Relaxed structures from a DFT study of these cases:
- Ge in place of one Co atom 0.1 Å below the Co/Si-terminated CoSi(100) surface
- Ge in place of one Co atom 0.9 Å below the Co/Si-terminated CoSi(100) surface
- Ge in place of one Co atom 3.0 Å below the Co/Si-terminated CoSi(100) surface
- Ge in place of one Co atom 4.3 Å below the Co/Si-terminated CoSi(100) surface

They can include metastable forms, forms that only their symmetry keeps from distorting, and reference structures, such as a clean host or a free molecule. Many lattices were held, and may come from another functional. Learned potentials proposed many of the starting structures, and made any amorphous part.

A slab (39 Co, 1 Ge and 40 Si atoms), relaxed in rev-vdW-DF2 with the first 24 atoms held:
80
Lattice="8.833 0 0 0 8.833 0 0 0 23.3" pbc="T T F"
Co 3.776 1.568 5.5
Co 8.193 1.568 5.5
Co 3.776 5.985 5.5
Co 8.193 5.985 5.5
Si 2.903 3.722 5.555
Si 7.319 3.722 5.555
Si 2.903 8.139 5.555
Si 7.319 8.139 5.555
Si 1.514 1.514 6.374
Si 5.93 1.514 6.374
Co 0.64 3.776 6.428
Co 5.056 3.776 6.428
Si 1.514 5.93 6.374
Si 5.93 5.93 6.374
Co 0.64 8.193 6.428
Co 5.056 8.193 6.428
Co 2.848 2.848 7.708
Co 7.265 2.848 7.708
Co 2.848 7.265 7.708
Co 7.265 7.265 7.708
Si 3.722 0.695 7.763
Si 8.139 0.695 7.763
Si 3.722 5.111 7.763
Si 8.139 5.111 7.763
Co 1.575 0.631 8.63
Co 5.992 0.631 8.633
Si 0.687 2.893 8.563
Si 5.106 2.892 8.564
Co 1.575 5.048 8.633
Co 5.991 5.051 8.633
Si 0.688 7.306 8.564
Si 5.102 7.308 8.565
Co 3.778 1.554 9.921
Co 8.195 1.556 9.921
Co 3.772 5.97 9.929
Co 8.196 5.969 9.926
Si 2.909 3.712 9.966
Si 7.321 3.712 9.971
Si 2.901 8.123 9.973
Si 7.319 8.124 9.968
Si 1.516 1.503 10.772
Si 5.935 1.506 10.785
Co 0.645 3.77 10.83
Co 5.062 3.76 10.824
Si 1.513 5.913 10.796
Si 5.931 5.924 10.785
Co 0.641 8.169 10.825
Co 5.058 8.177 10.833
Co 2.854 2.847 12.112
Co 7.272 2.842 12.126
Co 2.827 7.245 12.128
Co 7.267 7.258 12.118
Si 3.73 0.674 12.185
Si 8.135 0.662 12.191
Si 3.718 5.093 12.196
Si 8.146 5.09 12.21
Co 1.572 0.636 12.981
Co 5.992 0.654 13.019
Si 0.704 2.855 12.956
Si 5.111 2.892 12.98
Co 5.983 5.081 13.002
Si 0.676 7.295 12.989
Si 5.121 7.313 13.001
Co 1.553 4.987 13.115
Co 3.729 1.582 14.316
Co 8.224 1.593 14.308
Co 3.747 5.988 14.323
Co 8.184 5.954 14.341
Si 7.247 3.702 14.436
Si 2.944 3.737 14.483
Si 2.924 8.182 14.505
Si 7.305 8.143 14.555
Co 5.107 3.772 15.104
Co 0.655 8.203 15.085
Co 5.111 8.204 15.112
Si 1.563 1.426 15.182
Si 5.903 1.577 15.191
Si 5.905 5.998 15.185
Si 1.603 6.188 15.204
Ge 0.511 3.942 15.729

A slab (39 Co, 1 Ge and 40 Si atoms), relaxed in rev-vdW-DF2 with the first 24 atoms held:
80
Lattice="8.833 0 0 0 8.833 0 0 0 23.3" pbc="T T F"
Co 3.776 1.568 5.5
Co 8.193 1.568 5.5
Co 3.776 5.985 5.5
Co 8.193 5.985 5.5
Si 2.903 3.722 5.555
Si 7.319 3.722 5.555
Si 2.903 8.139 5.555
Si 7.319 8.139 5.555
Si 1.514 1.514 6.374
Si 5.93 1.514 6.374
Co 0.64 3.776 6.428
Co 5.056 3.776 6.428
Si 1.514 5.93 6.374
Si 5.93 5.93 6.374
Co 0.64 8.193 6.428
Co 5.056 8.193 6.428
Co 2.848 2.848 7.708
Co 7.265 2.848 7.708
Co 2.848 7.265 7.708
Co 7.265 7.265 7.708
Si 3.722 0.695 7.763
Si 8.139 0.695 7.763
Si 3.722 5.111 7.763
Si 8.139 5.111 7.763
Co 1.576 0.63 8.632
Co 5.993 0.629 8.631
Si 0.691 2.892 8.568
Si 5.105 2.895 8.564
Co 1.575 5.05 8.629
Co 5.993 5.048 8.632
Si 0.689 7.307 8.563
Si 5.103 7.308 8.566
Co 3.781 1.559 9.915
Co 8.199 1.552 9.92
Co 3.776 5.975 9.923
Co 8.194 5.967 9.924
Si 2.902 3.71 9.968
Si 7.318 3.706 9.977
Si 2.91 8.14 9.986
Si 7.316 8.12 9.973
Si 1.522 1.494 10.798
Si 5.929 1.505 10.774
Co 0.647 3.756 10.831
Co 5.053 3.757 10.84
Si 1.519 5.924 10.782
Si 5.924 5.912 10.792
Co 0.645 8.169 10.824
Co 5.057 8.178 10.831
Co 2.867 2.832 12.124
Co 7.244 2.826 12.118
Co 7.244 7.237 12.121
Co 2.851 7.267 12.131
Si 8.15 0.658 12.172
Si 3.736 5.099 12.196
Si 8.128 5.068 12.196
Si 3.757 0.712 12.267
Co 5.997 0.636 12.991
Si 5.044 2.816 13.032
Si 0.73 2.87 12.985
Co 5.978 5.023 13.031
Co 1.573 5.073 12.983
Si 0.681 7.298 12.98
Si 5.102 7.319 13.014
Co 1.601 0.635 13.051
Co 8.177 1.553 14.266
Co 3.753 5.972 14.33
Co 8.125 5.966 14.318
Si 2.905 3.73 14.451
Si 7.307 3.731 14.541
Si 2.86 8.122 14.581
Si 7.266 8.125 14.551
Si 6.043 1.578 15.08
Co 5.032 3.653 15.134
Co 0.696 3.761 15.066
Si 1.469 5.985 15.145
Co 0.637 8.163 15.075
Co 5.035 8.294 15.131
Si 5.884 5.982 15.174
Si 1.404 1.536 15.252
Ge 3.85 1.482 16.207

A slab (39 Co, 1 Ge and 40 Si atoms), relaxed in rev-vdW-DF2 with the first 24 atoms held:
80
Lattice="8.833 0 0 0 8.833 0 0 0 23.3" pbc="T T F"
Co 3.776 1.568 5.5
Co 8.193 1.568 5.5
Co 3.776 5.985 5.5
Co 8.193 5.985 5.5
Si 2.903 3.722 5.555
Si 7.319 3.722 5.555
Si 2.903 8.139 5.555
Si 7.319 8.139 5.555
Si 1.514 1.514 6.374
Si 5.93 1.514 6.374
Co 0.64 3.776 6.428
Co 5.056 3.776 6.428
Si 1.514 5.93 6.374
Si 5.93 5.93 6.374
Co 0.64 8.193 6.428
Co 5.056 8.193 6.428
Co 2.848 2.848 7.708
Co 7.265 2.848 7.708
Co 2.848 7.265 7.708
Co 7.265 7.265 7.708
Si 3.722 0.695 7.763
Si 8.139 0.695 7.763
Si 3.722 5.111 7.763
Si 8.139 5.111 7.763
Co 5.974 0.653 8.623
Si 0.684 2.886 8.562
Si 5.1 2.894 8.565
Co 5.999 5.041 8.63
Co 1.565 5.051 8.642
Si 0.688 7.299 8.577
Si 5.1 7.31 8.554
Co 1.568 0.619 8.65
Co 8.189 1.549 9.941
Co 3.789 1.55 9.936
Co 3.776 5.98 9.912
Si 7.314 8.13 9.88
Si 2.914 3.715 9.972
Si 7.316 3.704 9.978
Co 8.175 5.977 9.97
Si 2.916 8.139 9.96
Si 1.543 1.503 10.787
Si 5.942 1.507 10.807
Co 0.666 3.733 10.821
Co 5.06 3.773 10.85
Si 1.5 5.92 10.8
Si 5.92 5.922 10.754
Co 0.546 8.166 10.949
Co 5.118 8.162 10.859
Co 2.869 2.869 12.137
Co 2.866 7.278 12.061
Si 3.758 0.714 12.199
Si 8.26 0.895 12.237
Co 7.233 2.879 12.166
Si 8.198 4.966 12.22
Si 3.74 5.12 12.215
Ge 7.307 7.394 12.43
Co 6.076 0.594 13.045
Co 1.622 0.7 13.034
Si 5.121 2.946 13.032
Co 1.588 5.098 13.04
Co 6.029 5.202 12.987
Si 0.757 2.928 13.065
Si 4.901 7.382 13.106
Si 0.952 7.343 13.172
Co 3.759 1.609 14.327
Co 8.18 6.093 14.268
Co 8.148 1.625 14.389
Co 3.679 6.007 14.381
Si 2.902 3.769 14.584
Si 7.311 3.812 14.602
Si 2.892 8.242 14.759
Si 7.304 8.298 15.04
Co 0.685 3.827 15.149
Co 5.114 3.836 15.12
Si 1.495 1.631 15.24
Si 5.892 1.627 15.217
Si 5.88 6.047 15.207
Co 5.089 8.23 15.197
Co 0.694 8.266 15.188
Si 1.457 6.016 15.306

A slab (39 Co, 1 Ge and 40 Si atoms), relaxed in rev-vdW-DF2 with the first 24 atoms held:
80
Lattice="8.833 0 0 0 8.833 0 0 0 23.3" pbc="T T F"
Co 3.776 1.568 5.5
Co 8.193 1.568 5.5
Co 3.776 5.985 5.5
Co 8.193 5.985 5.5
Si 2.903 3.722 5.555
Si 7.319 3.722 5.555
Si 2.903 8.139 5.555
Si 7.319 8.139 5.555
Si 1.514 1.514 6.374
Si 5.93 1.514 6.374
Co 0.64 3.776 6.428
Co 5.056 3.776 6.428
Si 1.514 5.93 6.374
Si 5.93 5.93 6.374
Co 0.64 8.193 6.428
Co 5.056 8.193 6.428
Co 2.848 2.848 7.708
Co 7.265 2.848 7.708
Co 2.848 7.265 7.708
Co 7.265 7.265 7.708
Si 3.722 0.695 7.763
Si 8.139 0.695 7.763
Si 3.722 5.111 7.763
Si 8.139 5.111 7.763
Co 1.573 0.627 8.641
Co 5.996 0.627 8.631
Si 0.687 2.896 8.562
Si 5.108 2.898 8.568
Co 1.57 5.055 8.637
Co 5.999 5.057 8.643
Si 0.682 7.317 8.568
Si 5.107 7.306 8.558
Co 3.788 1.55 9.92
Co 8.195 1.557 9.916
Co 3.794 5.979 9.916
Co 8.183 5.991 9.935
Si 2.913 3.714 9.964
Si 7.315 3.708 9.962
Si 2.909 8.129 9.966
Si 7.283 8.088 10.024
Si 1.516 1.502 10.784
Si 5.933 1.494 10.792
Co 0.639 3.77 10.815
Co 5.065 3.777 10.829
Si 1.505 5.932 10.783
Si 5.993 5.988 10.839
Co 5.08 8.165 10.84
Co 0.6 8.174 10.866
Co 2.846 2.841 12.106
Co 7.244 2.857 12.101
Si 8.102 5.145 12.144
Co 2.845 7.256 12.099
Si 3.745 0.677 12.196
Si 8.122 0.674 12.164
Si 3.722 5.092 12.168
Si 5.148 7.283 12.948
Co 1.586 0.642 13.017
Co 6.017 0.637 13.025
Si 0.709 2.932 12.97
Si 5.123 2.894 12.996
Co 1.583 5.061 12.996
Co 5.989 5.089 12.98
Si 0.713 7.312 13.002
Co 8.179 1.651 14.212
Co 3.763 1.576 14.298
Co 3.709 5.977 14.286
Co 8.201 5.959 14.27
Si 2.901 3.74 14.53
Si 7.307 3.77 14.51
Si 2.887 8.145 14.526
Ge 7.304 8.106 14.663
Co 0.683 3.754 15.134
Co 5.106 3.778 15.099
Si 5.863 5.962 15.148
Co 5.053 8.161 15.074
Si 1.575 1.614 15.173
Si 1.491 5.978 15.178
Co 0.691 8.278 15.15
Si 5.92 1.575 15.263
Si 8.337 1.092 16.47

A slab (39 Co, 1 Ge and 40 Si atoms), relaxed in rev-vdW-DF2 with the first 24 atoms held:
80
Lattice="8.833 0 0 0 8.833 0 0 0 23.3" pbc="T T F"
Co 3.776 1.568 5.5
Co 8.193 1.568 5.5
Co 3.776 5.985 5.5
Co 8.193 5.985 5.5
Si 2.903 3.722 5.555
Si 7.319 3.722 5.555
Si 2.903 8.139 5.555
Si 7.319 8.139 5.555
Si 1.514 1.514 6.374
Si 5.93 1.514 6.374
Co 0.64 3.776 6.428
Co 5.056 3.776 6.428
Si 1.514 5.93 6.374
Si 5.93 5.93 6.374
Co 0.64 8.193 6.428
Co 5.056 8.193 6.428
Co 2.848 2.848 7.708
Co 7.265 2.848 7.708
Co 2.848 7.265 7.708
Co 7.265 7.265 7.708
Si 3.722 0.695 7.763
Si 8.139 0.695 7.763
Si 3.722 5.111 7.763
Si 8.139 5.111 7.763
Si 5.099 7.223 8.419
Si 0.694 7.281 8.542
Co 1.545 0.661 8.632
Si 0.687 2.899 8.57
Si 5.083 2.871 8.559
Co 5.978 5.026 8.633
Co 5.976 0.561 8.733
Co 1.594 5.056 8.662
Si 2.741 8.119 9.949
Si 7.498 8.125 9.898
Co 3.797 1.475 9.984
Co 8.191 1.552 9.954
Si 2.894 3.699 9.984
Si 7.362 3.704 9.962
Co 8.218 5.947 9.956
Co 3.865 6.069 9.968
Si 1.505 1.517 10.833
Si 5.975 1.674 10.807
Co 5.01 3.748 10.844
Si 6.031 5.728 10.821
Si 1.538 5.916 10.841
Co 0.653 3.765 10.855
Ge 5.087 8.141 10.862
Co 0.653 8.17 10.904
Co 2.914 7.309 12.142
Co 7.153 7.276 12.061
Si 8.117 0.686 12.241
Co 2.828 2.873 12.157
Co 7.268 2.894 12.183
Si 3.652 0.75 12.325
Si 3.732 5.116 12.264
Si 8.159 5.11 12.256
Co 5.931 0.634 12.985
Co 1.539 0.67 13.079
Si 0.689 2.924 13.052
Si 5.092 2.916 13.061
Co 1.573 5.102 13.057
Co 5.979 5.087 13.074
Si 0.707 7.327 13.063
Si 5.131 7.273 13.258
Co 8.122 1.592 14.345
Co 8.121 6.039 14.343
Co 3.717 1.605 14.405
Co 3.688 5.985 14.412
Si 2.875 3.76 14.613
Si 7.294 3.77 14.596
Si 2.882 8.191 14.65
Si 7.288 8.208 14.631
Si 1.44 1.612 15.249
Si 5.893 1.605 15.24
Co 0.659 3.818 15.154
Co 5.089 3.8 15.172
Si 1.435 6.032 15.245
Co 0.663 8.233 15.157
Co 5.094 8.242 15.242
Si 5.877 5.99 15.325

A slab (39 Co, 1 Ge and 40 Si atoms), relaxed in rev-vdW-DF2 with the first 24 atoms held:
80
Lattice="8.833 0 0 0 8.833 0 0 0 23.3" pbc="T T F"
Co 3.776 1.568 5.5
Co 8.193 1.568 5.5
Co 3.776 5.985 5.5
Co 8.193 5.985 5.5
Si 2.903 3.722 5.555
Si 7.319 3.722 5.555
Si 2.903 8.139 5.555
Si 7.319 8.139 5.555
Si 1.514 1.514 6.374
Si 5.93 1.514 6.374
Co 0.64 3.776 6.428
Co 5.056 3.776 6.428
Si 1.514 5.93 6.374
Si 5.93 5.93 6.374
Co 0.64 8.193 6.428
Co 5.056 8.193 6.428
Co 2.848 2.848 7.708
Co 7.265 2.848 7.708
Co 2.848 7.265 7.708
Co 7.265 7.265 7.708
Si 3.722 0.695 7.763
Si 8.139 0.695 7.763
Si 3.722 5.111 7.763
Si 8.139 5.111 7.763
Si 5.107 7.292 8.501
Co 1.549 0.658 8.624
Si 0.685 2.892 8.566
Si 5.09 2.864 8.557
Co 5.973 5.02 8.617
Si 0.697 7.303 8.558
Co 5.976 0.587 8.689
Co 1.599 5.052 8.654
Co 8.181 1.522 9.945
Si 7.338 3.642 9.949
Co 8.224 5.927 9.917
Si 7.411 8.117 9.909
Co 3.763 1.525 9.954
Si 2.895 3.711 9.984
Co 3.885 6.074 9.981
Si 2.832 8.174 9.961
Si 1.483 1.518 10.815
Si 5.896 1.502 10.819
Co 0.646 3.75 10.829
Si 6.083 5.655 10.775
Si 1.52 5.915 10.804
Co 5.017 3.706 10.853
Co 0.637 8.186 10.857
Ge 5.029 7.752 11.507
Co 7.233 7.203 12.015
Co 7.247 2.808 12.132
Co 2.819 2.876 12.148
Co 2.795 7.283 12.103
Si 3.65 0.769 12.244
Si 3.752 5.115 12.247
Si 8.185 5.053 12.237
Si 8.102 0.649 12.283
Co 5.939 0.569 13.036
Si 0.664 2.915 13.025
Co 6.032 4.962 13.019
Co 1.58 5.098 13.032
Si 0.664 7.357 13.04
Co 1.536 0.686 13.057
Si 5.106 2.872 13.066
Si 5.927 6.986 13.889
Co 3.748 6.035 14.323
Co 8.112 6.104 14.285
Co 3.733 1.576 14.375
Co 8.112 1.618 14.397
Si 2.879 3.768 14.55
Si 2.947 8.175 14.481
Si 7.258 3.807 14.66
Co 0.653 3.856 15.104
Co 0.72 8.266 15.142
Si 1.471 1.658 15.201
Co 5.045 3.82 15.218
Si 1.472 6.057 15.17
Si 5.855 1.616 15.293
Si 7.337 8.405 15.251
Co 5.068 8.193 15.443
Si 5.134 5.916 16.112
